Relaxed point defects in CdIn2O4 (Fd-3m)

Each is one defect in a periodic cell, named by the atoms that it adds and removes. Nearby atoms may have rearranged, and its site needn't be the most stable one. Unless it was free, the lattice is the bulk crystal's, which may come from another functional.

Cd in place of one O atom (Cd13In24O47, charge +4), loosely relaxed in r2SCAN:
84
Lattice="-9.2006 -4.6003 4.6003 -4.6003 4.6003 9.2006 -4.6003 9.2006 -4.6003" pbc="T T T"
In -2.306 4.605 -2.301
In -4.612 6.861 -2.197
In -6.854 9.249 -2.22
O -6.816 7.045 -2.119
O -11.416 4.563 -0.087
O -4.704 7.044 -0.058
O -6.78 9.097 -0.055
In -2.288 2.352 0.007
In -6.869 6.937 0.035
O -4.422 2.193 0.1
In -9.166 4.582 0.055
O -7.037 4.794 0.161
O -9.299 6.831 0.233
Cd -11.613 6.775 0.256
Cd -13.589 4.804 0.443
Cd -8.021 1.141 1.133
Cd -8.054 10.383 1.174
O -4.334 0.24 2.063
O -11.643 2.179 2.192
O -2.355 2.217 2.174
O -9.081 4.807 2.228
O -6.928 6.811 2.197
In -4.534 2.379 2.272
In -6.855 4.612 2.318
O -9.313 -0.113 2.421
O -6.735 2.421 2.389
O -4.694 4.507 2.44
In -8.985 6.942 2.404
O -9.413 9.047 2.435
O -13.909 4.448 2.513
Cd -5.568 -0.941 3.161
Cd -10.385 3.477 3.452
Cd -5.678 8.08 3.507
O -11.411 9.04 4.444
O -9.207 -2.208 4.484
O -11.363 -0.107 4.479
In -6.908 2.321 4.513
O -4.735 2.41 4.48
O -6.752 4.503 4.486
O -9.39 7.049 4.471
In -9.228 0.044 4.577
In -4.571 4.607 4.61
In -9.225 9.258 4.628
O -9.058 2.178 4.673
In -13.766 4.617 4.666
O -7.072 9.31 4.714
O -9.109 11.503 4.74
O -6.991 -0.078 4.761
O -11.582 4.794 4.764
O -13.619 6.812 4.774
In -11.479 6.931 4.869
Cd -8.027 5.77 5.747
Cd -12.627 1.167 5.778
Cd -12.66 10.366 5.798
O -7.086 2.197 6.651
O -9.031 0.098 6.758
O -13.649 4.75 6.829
O -4.439 4.744 6.847
O -9.107 9.324 6.773
In -6.918 0.158 6.943
In -9.25 2.319 6.851
In -16.054 9.173 6.865
O -11.368 2.433 7.045
O -9.293 4.492 6.997
In -11.488 4.601 6.979
O -11.623 6.792 6.953
In -13.809 6.899 6.979
O -6.755 7.031 7.034
O -15.99 7.022 7.081
O -13.906 9.087 7.09
Cd -5.856 3.374 7.835
Cd -10.306 -1.15 8.078
Cd -10.326 8.101 8.147
O -9.245 2.438 9.057
O -11.295 4.458 9.148
In -9.1 4.628 9.131
In -11.434 2.302 9.228
In -16.086 6.872 9.242
O -13.947 7.046 9.153
O -11.589 0.135 9.338
O -13.61 2.177 9.33
O -6.819 4.749 9.328
In -13.803 2.339 11.442
O -11.577 2.187 11.501

Cd in place of one O atom (Cd13In24O47, charge +3, atomic moments summing to 0.6 μB), loosely relaxed in r2SCAN:
84
Lattice="-9.2006 -4.6003 4.6003 -4.6003 4.6003 9.2006 -4.6003 9.2006 -4.6003" pbc="T T T"
In -4.58 6.924 -2.251
O -6.744 7.083 -2.157
O -4.68 7.095 -0.1
O -6.738 9.133 -0.102
In -2.359 2.379 -0.024
O -11.387 4.558 0.007
In -9.146 4.656 0.011
In -6.846 6.944 0.02
O -4.484 2.165 0.127
O -7 4.775 0.173
Cd -13.589 4.991 0.207
O -9.044 6.834 0.193
Cd -8.017 1.154 1.13
Cd -8.016 10.412 1.161
O -4.463 0.126 2.172
O -2.419 2.193 2.166
O -11.613 2.253 2.184
O -9.199 4.82 2.228
Cd -11.626 5.414 2.171
O -6.919 6.801 2.212
In -11.502 0.044 2.296
In -2.31 0.047 2.34
In -4.597 2.307 2.308
In -6.866 4.614 2.332
In -8.995 7.011 2.346
O -9.33 -0.063 2.413
O -6.788 2.447 2.414
O -4.708 4.473 2.445
O -13.791 4.557 2.41
O -9.361 9.117 2.422
Cd -5.728 -1.167 3.433
Cd -10.248 3.287 3.549
Cd -5.68 8.111 3.492
O -9.385 -2.156 4.414
O -11.375 9.119 4.436
O -11.385 -0.062 4.469
O -4.724 2.426 4.503
O -6.784 4.469 4.499
O -9.335 7.1 4.462
In -9.193 -0.037 4.605
In -6.889 2.267 4.558
In -4.596 4.598 4.625
O -11.57 4.821 4.597
In -9.194 9.309 4.603
O -7.005 0.062 4.74
In -13.788 4.657 4.652
O -7.035 9.377 4.705
O -9.068 11.545 4.729
O -9.035 2.108 4.763
O -13.605 6.835 4.753
In -11.451 7.013 4.801
Cd -8.051 5.767 5.747
Cd -12.669 1.154 5.781
Cd -12.637 10.412 5.781
O -7.09 2.127 6.707
O -9.058 0.061 6.793
O -13.624 4.774 6.798
O -9.093 9.376 6.762
In -6.917 0.034 6.88
In -9.24 2.266 6.909
In -11.466 4.614 6.931
O -4.47 4.743 6.9
O -11.585 6.801 6.877
O -11.385 2.447 7.01
O -9.299 4.468 7.014
In -13.778 6.943 6.951
O -6.811 7.073 6.988
O -15.955 7.083 7.055
O -13.899 9.132 7.06
Cd -5.909 3.322 7.89
Cd -10.365 -1.166 8.069
Cd -10.306 8.111 8.117
O -9.295 2.426 9.073
O -11.354 4.473 9.089
O -13.896 7.094 9.116
In -11.49 2.308 9.201
In -9.173 4.598 9.202
In -16.047 6.925 9.217
O -11.626 0.126 9.335
O -13.672 2.165 9.316
O -6.898 4.743 9.328
O -11.632 2.192 11.378
In -13.823 2.379 11.441
In -11.458 0.047 11.489

Cd in place of one In atom (Cd13In23O48, charge -1), relaxed in r2SCAN:
84
Lattice="-9.2006 -4.6003 4.6003 -4.6003 4.6003 9.2006 -4.6003 9.2006 -4.6003" pbc="T T T"
In -4.593 6.897 -2.304
In -6.899 9.2 -2.298
O -6.786 7.027 -2.176
O -11.363 4.489 -0.131
O -4.725 7.033 -0.111
O -6.782 9.082 -0.123
In -2.3 2.301 -0.001
In -9.192 4.6 -0.006
In -6.898 6.901 -0.001
O -4.481 2.175 0.127
O -7.015 4.721 0.122
O -9.071 6.768 0.111
Cd -8.066 1.153 1.15
Cd -12.653 5.727 1.145
Cd -8.054 10.347 1.16
O -4.482 0.121 2.185
O -11.601 2.2 2.197
O -2.419 2.182 2.181
O -9.067 4.713 2.165
O -7.011 6.774 2.174
In -11.504 0.009 2.295
In -4.598 2.3 2.3
In -6.898 4.601 2.297
In -9.205 6.903 2.304
O -9.351 9.048 2.304
In -11.494 9.194 2.304
O -9.309 -0.127 2.433
O -6.778 2.419 2.419
O -13.93 4.488 2.435
O -4.715 4.48 2.415
O -11.397 7.001 2.402
Cd -5.747 -1.153 3.468
Cd -10.344 3.474 3.455
Cd -5.758 8.055 3.454
O -11.494 9.048 4.448
O -9.32 -2.187 4.478
O -11.366 -0.127 4.489
O -4.716 2.426 4.472
O -6.768 4.475 4.476
O -9.348 6.903 4.451
In -9.198 0.001 4.601
In -6.898 2.299 4.602
In -13.805 4.6 4.606
In -4.592 4.6 4.595
In -11.495 6.903 4.594
Cd -9.199 9.2 4.601
O -7.031 0.127 4.71
O -9.078 2.188 4.722
O -11.634 4.713 4.731
O -13.689 6.768 4.728
O -6.902 9.354 4.753
O -9.047 11.498 4.75
Cd -12.65 1.153 5.732
Cd -8.052 5.752 5.747
Cd -12.639 10.346 5.745
O -9.088 0.126 6.768
O -7.023 2.188 6.775
O -13.676 4.72 6.783
O -4.475 4.725 6.77
O -11.623 6.774 6.787
In -9.198 2.299 6.902
In -11.501 4.601 6.901
In -13.799 6.9 6.9
In -16.098 9.2 6.899
O -9.046 9.353 6.896
O -11.38 2.418 7.022
O -9.322 4.475 7.031
O -15.974 7.027 7.013
O -6.773 7.014 7.025
O -13.922 9.081 7.017
Cd -10.344 8.055 8.04
Cd -10.331 -1.153 8.051
Cd -5.744 3.448 8.055
O -9.326 2.425 9.083
O -11.384 4.48 9.084
O -13.908 7.033 9.073
In -11.499 2.3 9.201
In -9.204 4.6 9.206
In -16.102 6.898 9.206
O -11.614 0.12 9.316
O -13.672 2.175 9.319
O -7.029 4.725 9.324
O -11.617 2.182 11.38
In -13.799 2.301 11.499

In in place of one O atom (Cd12In25O47, charge +3), loosely relaxed in r2SCAN:
84
Lattice="-9.2006 -4.6003 4.6003 -4.6003 4.6003 9.2006 -4.6003 9.2006 -4.6003" pbc="T T T"
In -4.549 6.918 -2.239
O -6.708 7.087 -2.157
In -6.887 9.242 -2.24
O -4.652 7.109 -0.107
O -6.704 9.142 -0.092
In -2.305 2.336 0.022
O -11.423 4.647 0.044
In -6.826 6.954 0.03
O -4.443 2.147 0.133
Cd -13.718 4.691 0.102
In -9.14 4.667 0.052
O -6.974 4.794 0.157
O -9.038 6.849 0.195
Cd -8.035 1.146 1.144
Cd -8.012 10.4 1.175
In -12.122 6.204 1.64
O -4.433 0.116 2.169
O -11.606 2.199 2.194
O -2.399 2.181 2.187
O -9.064 4.822 2.228
O -6.891 6.818 2.213
In -11.495 0.002 2.303
In -4.583 2.298 2.312
In -6.844 4.622 2.324
O -9.317 -0.122 2.431
O -6.763 2.44 2.382
O -4.685 4.466 2.446
O -13.749 4.642 2.377
In -8.982 6.976 2.359
O -9.369 9.093 2.422
Cd -5.703 -1.146 3.428
Cd -10.336 3.484 3.465
Cd -5.661 8.101 3.512
O -11.378 9.09 4.431
O -11.37 -0.125 4.481
In -6.939 2.268 4.507
O -4.742 2.406 4.512
O -6.77 4.464 4.51
O -9.331 7.08 4.469
O -9.201 -2.26 4.59
In -9.209 -0.004 4.592
In -4.594 4.583 4.627
In -13.739 4.67 4.649
In -9.198 9.286 4.599
O -7.031 0.059 4.706
O -9.112 2.161 4.687
O -11.564 4.824 4.739
O -7.037 9.364 4.719
O -9.089 11.535 4.71
O -13.602 6.85 4.765
In -11.44 6.976 4.823
Cd -12.653 1.146 5.765
Cd -8.035 5.761 5.765
Cd -12.623 10.401 5.787
O -7.164 2.07 6.636
O -9.095 0.061 6.768
O -13.643 4.789 6.82
O -9.081 9.36 6.76
In -6.934 0.001 6.87
In -9.292 2.27 6.86
O -4.477 4.706 6.914
O -11.589 6.815 6.914
In -16.041 9.242 6.915
O -11.417 2.439 7.037
O -9.291 4.465 7.03
In -11.477 4.62 6.958
In -13.773 6.949 6.972
O -6.742 7.021 7.056
O -15.959 7.087 7.093
O -13.891 9.139 7.092
Cd -6.008 3.265 7.762
Cd -10.366 -1.152 8.095
Cd -10.286 8.101 8.139
O -9.286 2.406 9.057
O -11.352 4.463 9.117
O -13.907 7.108 9.146
In -11.484 2.295 9.216
In -9.169 4.581 9.204
O -6.884 4.703 9.319
In -16.039 6.924 9.252
O -11.629 0.113 9.366
O -13.666 2.148 9.356
O -11.608 2.181 11.399
In -13.773 2.339 11.494

In in place of one O atom (Cd12In25O47, charge +5), loosely relaxed in r2SCAN:
84
Lattice="-9.2006 -4.6003 4.6003 -4.6003 4.6003 9.2006 -4.6003 9.2006 -4.6003" pbc="T T T"
In -2.305 4.602 -2.293
In -4.6 6.854 -2.187
In -6.833 9.253 -2.203
O -6.807 7.048 -2.103
O -11.448 4.62 -0.086
In -2.284 2.341 0.01
In -11.623 6.742 0.027
In -6.824 6.941 0.042
O -4.679 7.047 -0.05
O -6.779 9.091 -0.041
O -4.416 2.199 0.091
In -9.163 4.576 0.061
O -7.047 4.813 0.153
O -9.493 6.819 0.256
Cd -13.632 4.743 0.455
Cd -8.035 1.149 1.13
Cd -8.065 10.373 1.178
O -4.284 0.271 2.031
O -11.632 2.178 2.188
O -2.334 2.223 2.171
O -9.076 4.798 2.225
O -6.954 6.819 2.181
In -4.515 2.404 2.26
In -6.858 4.619 2.308
O -9.3 -0.129 2.437
O -6.726 2.41 2.395
O -4.699 4.521 2.43
In -9.009 6.937 2.403
O -9.423 9.045 2.44
O -13.895 4.443 2.536
Cd -5.621 -0.746 3.101
Cd -10.391 3.483 3.459
Cd -5.686 8.075 3.497
O -9.135 -2.248 4.492
O -11.353 -0.125 4.485
In -6.916 2.384 4.514
O -4.743 2.408 4.473
O -6.746 4.538 4.479
O -9.395 7.05 4.47
O -11.413 9.044 4.465
In -9.239 0.046 4.589
In -4.564 4.616 4.591
In -9.226 9.254 4.635
O -9.043 2.171 4.667
In -13.753 4.622 4.682
O -7.07 9.296 4.723
O -9.106 11.505 4.739
O -7.019 -0.256 4.795
O -11.574 4.798 4.777
O -13.619 6.815 4.789
In -11.478 6.934 4.885
Cd -8.043 5.786 5.746
Cd -12.605 1.168 5.778
Cd -12.66 10.372 5.82
O -7.078 2.172 6.627
O -9.03 0.102 6.757
O -13.643 4.748 6.845
O -4.431 4.745 6.827
In -16.058 9.134 6.835
O -9.099 9.325 6.778
In -9.243 2.316 6.853
In -6.925 0.14 6.968
O -11.357 2.438 7.044
O -9.286 4.487 6.994
In -11.484 4.604 6.99
O -11.624 6.791 6.972
In -13.805 6.894 6.988
O -6.757 7.025 7.047
O -15.995 7.011 7.093
O -13.925 9.089 7.103
Cd -5.852 3.362 7.802
Cd -10.29 -1.152 8.082
Cd -10.323 8.108 8.147
O -9.24 2.439 9.064
In -9.082 4.633 9.115
In -11.421 2.306 9.214
O -11.282 4.453 9.177
In -16.091 6.852 9.244
O -13.964 7.053 9.16
O -11.581 0.152 9.333
O -13.587 2.187 9.323
O -6.798 4.743 9.32
In -13.836 2.331 11.414
O -11.58 2.197 11.6

In in place of one O atom (Cd12In25O47, charge +4, atomic moments summing to 0.7 μB), loosely relaxed in r2SCAN:
84
Lattice="-9.2006 -4.6003 4.6003 -4.6003 4.6003 9.2006 -4.6003 9.2006 -4.6003" pbc="T T T"
In -4.614 6.855 -2.193
In -6.842 9.257 -2.217
O -6.818 7.05 -2.116
O -11.421 4.623 -0.077
O -4.709 7.039 -0.051
O -6.782 9.099 -0.054
In -2.281 2.352 0.009
In -9.146 4.573 0.042
In -6.874 6.942 0.038
O -4.417 2.205 0.09
O -7.026 4.796 0.157
O -9.334 6.827 0.177
In -11.606 6.786 0.284
Cd -13.614 4.772 0.443
Cd -8.024 1.149 1.143
Cd -8.056 10.381 1.182
O -4.308 0.269 2.039
O -11.641 2.181 2.192
O -2.346 2.229 2.17
O -9.077 4.795 2.205
O -6.983 6.817 2.196
In -4.528 2.402 2.265
In -6.862 4.622 2.322
O -9.319 -0.117 2.42
O -6.728 2.427 2.391
O -4.696 4.527 2.445
In -9.061 6.936 2.384
O -9.398 9.065 2.433
O -13.907 4.44 2.521
Cd -5.536 -0.884 3.138
Cd -10.385 3.49 3.446
Cd -5.697 8.065 3.498
O -9.16 -2.218 4.493
O -11.364 -0.109 4.474
In -6.9 2.325 4.518
O -4.724 2.416 4.474
O -6.746 4.506 4.495
O -9.389 7.049 4.474
O -11.41 9.043 4.452
In -9.239 0.066 4.57
In -4.566 4.612 4.613
In -9.225 9.257 4.618
O -7.001 -0.113 4.708
O -9.051 2.193 4.672
In -13.766 4.612 4.671
O -7.067 9.311 4.714
O -9.103 11.513 4.74
O -11.586 4.78 4.773
O -13.635 6.805 4.778
In -11.489 6.922 4.829
Cd -8.037 5.778 5.74
Cd -12.616 1.176 5.78
Cd -12.647 10.358 5.799
O -7.076 2.129 6.648
O -9.055 0.107 6.741
O -13.65 4.737 6.838
O -4.439 4.739 6.848
O -9.107 9.326 6.766
In -6.932 0.062 6.928
In -9.237 2.308 6.86
O -11.623 6.784 6.932
In -16.054 9.164 6.872
In -6.914 9.204 6.894
O -9.284 4.483 6.998
In -11.484 4.599 6.978
In -13.807 6.889 6.973
O -6.756 7.029 7.041
O -11.36 2.434 7.058
O -15.99 7.026 7.093
O -13.908 9.08 7.086
Cd -5.861 3.342 7.811
Cd -10.298 -1.142 8.081
Cd -10.331 8.097 8.125
O -9.249 2.443 9.077
In -9.09 4.638 9.121
O -13.951 7.044 9.15
In -11.428 2.311 9.237
O -11.291 4.458 9.164
In -16.086 6.871 9.248
O -13.594 2.188 9.347
O -6.805 4.748 9.316
O -11.58 0.157 9.356
In -13.815 2.334 11.452
O -11.588 2.183 11.662

In in place of one Cd atom (Cd11In25O48, charge +1), relaxed in r2SCAN:
84
Lattice="-9.2006 -4.6003 4.6003 -4.6003 4.6003 9.2006 -4.6003 9.2006 -4.6003" pbc="T T T"
In -4.59 6.886 -2.311
O -6.754 7.039 -2.195
O -4.706 7.043 -0.15
O -11.442 4.539 -0.056
O -6.756 9.088 -0.145
In -2.307 2.291 0.002
In -9.19 4.606 0.003
In -6.892 6.904 -0.011
O -4.477 2.176 0.119
O -7.016 4.729 0.113
O -9.082 6.782 0.113
In -12.649 5.75 1.147
Cd -8.045 10.347 1.149
Cd -8.057 1.151 1.151
O -4.471 0.126 2.17
O -11.617 2.177 2.178
O -2.406 2.176 2.172
O -9.086 4.723 2.173
O -7.015 6.782 2.163
In -2.302 0.006 2.288
In -4.598 2.303 2.296
In -6.893 4.6 2.295
In -9.189 6.894 2.289
O -9.314 -0.144 2.441
O -6.781 2.421 2.418
O -13.852 4.539 2.355
O -4.714 4.48 2.413
O -11.44 6.955 2.355
O -9.338 9.058 2.409
Cd -5.74 -1.137 3.431
Cd -5.744 8.042 3.447
Cd -10.335 3.439 3.461
O -9.257 -2.246 4.54
O -11.356 -0.145 4.483
O -4.714 2.417 4.477
O -6.779 4.482 4.474
O -9.342 7.008 4.453
O -11.387 9.059 4.458
In -9.191 0.003 4.605
In -6.896 2.301 4.594
In -13.793 4.608 4.607
In -4.602 4.599 4.595
In -11.508 6.894 4.607
In -9.203 9.189 4.593
O -7.02 0.108 4.72
O -9.072 2.173 4.725
O -11.623 4.724 4.709
O -13.684 6.783 4.714
O -7.024 9.31 4.722
O -9.08 11.377 4.716
Cd -12.645 1.151 5.74
Cd -8.05 5.753 5.748
Cd -12.647 10.347 5.751
O -9.075 0.107 6.776
O -7.026 2.173 6.77
O -13.684 4.73 6.78
O -4.477 4.72 6.788
O -11.632 6.782 6.78
O -9.073 9.309 6.771
In -6.904 0.004 6.891
In -9.203 2.3 6.902
In -11.502 4.601 6.903
In -13.807 6.904 6.904
In -6.895 9.189 6.902
O -11.379 2.422 7.016
O -9.323 4.482 7.018
O -15.991 7.039 7.042
O -6.759 7.008 7.039
O -13.942 9.088 7.039
Cd -5.762 3.438 8.034
Cd -10.366 -1.136 8.056
Cd -10.35 8.042 8.052
O -9.318 2.418 9.082
O -11.384 4.48 9.082
O -13.946 7.042 9.089
In -11.5 2.304 9.198
In -9.202 4.6 9.195
In -16.107 6.887 9.206
O -11.626 0.127 9.325
O -13.677 2.176 9.321
O -7.009 4.72 9.319
O -11.624 2.176 11.389
In -11.508 0.006 11.495
In -13.796 2.291 11.491
